Relaxed structures from a DFT study of these cases:
- an O vacancy with added N near the interface of amorphous Al2O3 on amorphous InGaZn4O7
- an O vacancy near the interface of amorphous Al2O3 on amorphous InGaZn4O7

They can include metastable forms and reference structures, such as a clean host or a free molecule. Learned potentials proposed many of the starting structures, and made any amorphous part.

A periodic cell (Al52Ga11In11O155Zn44), relaxed in r2SCAN:
273
Lattice="11 0 0 0 11 0 0 0 25.5228" pbc="T T T"
Al 3.613 1.351 0.033
Zn 3.558 4.396 0.048
O 5.488 3.844 0.128
Zn 0.548 1.335 0.2
O 8.567 7.774 0.183
Al 10.661 4.58 0.34
Zn 2.238 6.961 0.356
Zn 5.083 8.646 0.386
Ga 6.639 0.493 0.506
Zn 10.509 7.901 0.468
O 7 9.725 0.592
In 7.559 5.831 0.668
O 3.192 8.843 0.779
Zn 8.63 2.266 1.421
O 2.98 5.612 1.43
O 5.992 7.229 1.43
O 3.977 1.82 1.697
O 10.434 1.521 1.826
O 7.773 3.954 2.008
O 6.888 1.338 2.111
O 10.848 4.452 2.126
O 0.867 7.601 2.106
In 5.729 3.181 2.223
In 7.739 8.456 2.164
Zn 4.447 6.542 2.38
O 8.607 6.556 2.529
Zn 1.345 5.679 2.578
Zn 2.383 8.866 2.622
Zn 10.701 10.877 2.808
O 9.551 9.322 3.038
O 1.704 10.659 3.045
Ga 3.098 0.933 3.059
Zn 0.355 2.748 3.167
O 4.872 4.863 3.236
In 8.97 4.781 3.584
Zn 10.548 7.691 3.579
O 3.816 7.929 3.654
O 6.992 9.63 3.71
O 2.179 2.377 3.831
Zn 6.362 0.669 3.883
O 4.425 10.969 3.913
O 5.549 2.531 4.321
O 1.943 5.442 4.441
Zn 5.271 9.039 4.439
In 3.458 3.84 4.617
O 10.209 3.332 4.689
Zn 5.842 5.716 4.674
Ga 8.692 10.015 4.699
O 10.357 0.141 4.823
O 0.996 8.419 4.904
O 9.947 6.354 4.987
Zn 2.626 7.241 5.082
Zn 1.178 10.384 5.064
O 7.605 4.964 5.242
O 7.738 0.498 5.38
O 6.457 7.372 5.397
Zn 4.276 0.489 5.781
In 0.364 4.806 5.76
Zn 9.514 1.612 5.897
Ga 8.216 6.817 5.868
O 4.711 4.718 5.994
O 8.953 8.706 6.027
In 6.508 3.246 6.119
O 2.474 0.055 6.349
O 5.145 9.724 6.376
O 1.845 3.532 6.67
In 10.886 8.053 6.657
O 3.322 7.545 6.859
Zn 5.319 7.879 6.944
O 5.388 1.52 6.951
Zn 1.631 1.608 7.05
Zn 6.697 10.944 6.96
O 8.315 2.582 7.144
O 0.521 6.159 7.441
Zn 3.127 9.488 7.531
O 10.815 1.314 7.631
O 8.607 6.742 7.72
Zn 4.535 5.241 7.824
O 1.142 9.111 7.939
O 5.934 3.888 8.237
Zn 2.187 6.921 8.32
O 5.613 6.742 8.448
Zn 4.547 2.356 8.475
Ga 1.889 3.841 8.52
Zn 9.847 2.754 8.563
O 7.253 10.361 8.689
Zn 0.292 10.706 8.651
Zn 7.245 2.579 8.822
In 8.396 8.566 8.848
O 2.675 2.176 8.937
Zn 7.189 5.683 8.915
Zn 10.091 5.676 8.86
O 3.065 5.108 9.09
O 4.298 9.442 9.318
O 0.274 3.979 9.376
O 8.574 4.429 9.36
O 9.691 10.016 9.666
O 5.71 1.65 9.926
Zn 5.497 7.83 10.044
Zn 5.64 10.668 9.986
O 8.668 2.009 10.11
O 2.459 7.407 10.147
O 10.368 7.087 10.19
O 7.45 7.33 10.289
O 1.348 10.895 10.347
Ga 8.412 0.193 10.443
In 2.842 9.376 10.87
In 2.325 1.636 11.032
Ga 8.41 3.687 11.14
Zn 3.303 5.293 11.107
Ga 0.924 7.154 11.115
Zn 10.769 9.945 11.347
Ga 5.42 2.622 11.44
O 6.598 4.047 11.422
Zn 0.304 4.296 11.366
O 6.997 10.466 11.359
O 3.708 3.316 11.553
Zn 8.87 7.047 11.611
O 3.765 0.119 11.71
O 9.542 5.005 11.811
O 4.76 7.73 11.803
O 0.636 2.509 12.027
O 9.513 0.225 12.085
O 1.523 5.672 12.132
O 1.101 8.739 12.055
O 4.723 6.277 12.211
O 9.325 8.616 12.665
Zn 6.506 5.457 12.76
Ga 10.108 1.742 12.884
O 8.504 2.703 12.908
Zn 7.926 9.892 12.934
O 5.623 1.707 13.165
Al 4.162 0.5 13.38
O 7.982 6.3 13.647
Zn 10.911 8.621 13.716
Zn 9.635 5.325 13.752
O 3.028 1.672 13.924
Zn 4.223 3.256 13.968
Al 1.768 6.005 14.04
O 2.778 7.486 13.97
Ga 7.116 2.523 14.109
Zn 1.411 2.749 14.079
O 2.724 4.47 14.238
Zn 4.587 6.934 14.235
O 6.16 4.156 14.313
O 0.092 6.755 14.272
O 10.985 1.32 14.389
O 10.779 3.999 14.401
O 6.09 8.101 14.402
O 4.144 10.026 14.389
O 7.14 10.489 14.601
O 1.151 9.716 14.774
Al 2.745 8.974 14.909
Al 7.567 7.328 15.048
Al 5.699 9.665 15.292
Al 0.262 0.065 15.514
O 7.726 1.856 15.725
O 4.364 5.779 15.914
O 9.046 7.837 15.898
O 9.636 10.442 15.946
Al 8.017 0.143 15.962
O 1.694 5.942 16.004
O 4.55 3.253 16.1
Al 10.778 3.855 16.13
Al 2.893 4.433 16.109
Al 5.909 4.739 16.062
Al 0.075 6.748 16.084
O 1.501 3.214 16.243
O 6.899 6.322 16.336
O 5.309 0.161 16.569
O 10.024 5.446 16.641
O 3.145 8.419 16.55
O 6.397 8.931 16.785
O 0.878 0.523 17.014
O 7.372 4.096 16.965
Al 9.72 9.013 16.99
Al 4.819 1.797 17.1
O 0.322 8.241 17.068
O 9.849 2.862 17.197
Al 3.494 6.524 17.411
Al 1.586 1.976 17.517
Al 7.959 2.487 17.51
Al 8.432 5.405 17.525
O 7.711 0.076 17.736
Al 1.907 8.685 17.829
O 3.262 1.537 17.922
O 3.104 4.758 17.877
Al 6.42 7.505 17.881
Al 6.064 10.285 18.026
O 6.132 2.343 18.197
O 5.011 6.56 18.416
O 2.411 7.224 18.619
O 7.749 6.624 18.65
O 9.443 9.445 18.684
O 2.211 10.067 18.835
O 1.083 2.965 18.887
O 8.787 1.918 19.088
Al 10.178 3.104 19.075
O 9.121 4.575 19.07
O 5.941 8.846 19.125
Al 8.929 0.161 19.256
Al 3.319 0.373 19.267
O 5.075 0.168 19.357
Al 2.505 4.202 19.439
Al 5.717 3.1 19.718
O 6.431 4.691 20.05
O 1.136 5.3 20.041
O 3.91 3.114 20.074
Al 5.185 5.94 20.081
O 0.719 8.428 20.127
Al 9.989 8.497 20.064
Al 8.188 5.617 20.169
O 10.661 0.267 20.258
Al 2.011 6.973 20.332
Al 1.166 10.157 20.428
O 9.385 6.963 20.484
O 3.555 5.595 20.617
Al 5.007 8.654 20.608
O 7.731 10.825 20.555
O 2.424 0.439 20.799
Al 6.089 0.369 20.917
O 10.53 3.049 20.916
O 3.276 8.35 20.982
O 5.867 2.095 21.157
O 5.832 7.165 21.199
Al 0.574 4.375 21.409
O 9.49 9.185 21.632
Al 10.726 1.453 21.66
O 5.263 9.997 21.681
Al 4.201 2.655 21.841
O 2.189 3.759 22.04
O 8.34 5.556 22.03
O 1.81 6.64 22.133
Al 9.017 7.302 22.196
Al 8.395 10.493 22.222
O 0.929 10.071 22.363
O 9.217 1.142 22.508
Al 3.272 5.348 22.508
Al 2.326 0.33 22.596
O 3.931 1.167 22.778
O 4.695 4.104 22.797
Al 2.946 8.08 22.756
O 1.043 1.629 22.928
O 10.777 4.82 22.944
O 6.817 0.34 22.966
O 7.62 7.935 23.02
Al 5.957 7.224 23.1
O 4.187 6.844 23.159
Al 8.945 4.584 23.334
O 10.421 7.502 23.28
O 7.54 3.386 23.383
Al 10.602 9.315 23.394
Al 5.046 10.563 23.402
Al 7.884 1.669 23.543
O 3.236 9.85 23.491
Al 0.797 6.359 23.66
Al 1.624 3.272 23.777
O 8.948 9.959 23.888
Al 6.024 4.218 23.986
O 2.26 5.096 24.083
O 5.742 8.878 24.098
O 6.502 5.883 24.222
O 1.913 7.871 24.225
Al 7.699 8.891 24.57
O 2.992 2.744 24.773
Al 2.103 9.573 25.019
O 5.041 0.41 25.076
O 0.364 3.161 25.092
O 9.065 4.758 25.102
O 0.281 9.542 25.102
O 8.008 1.466 25.262
O 0.332 6.149 25.431
O 2.167 0.325 25.486
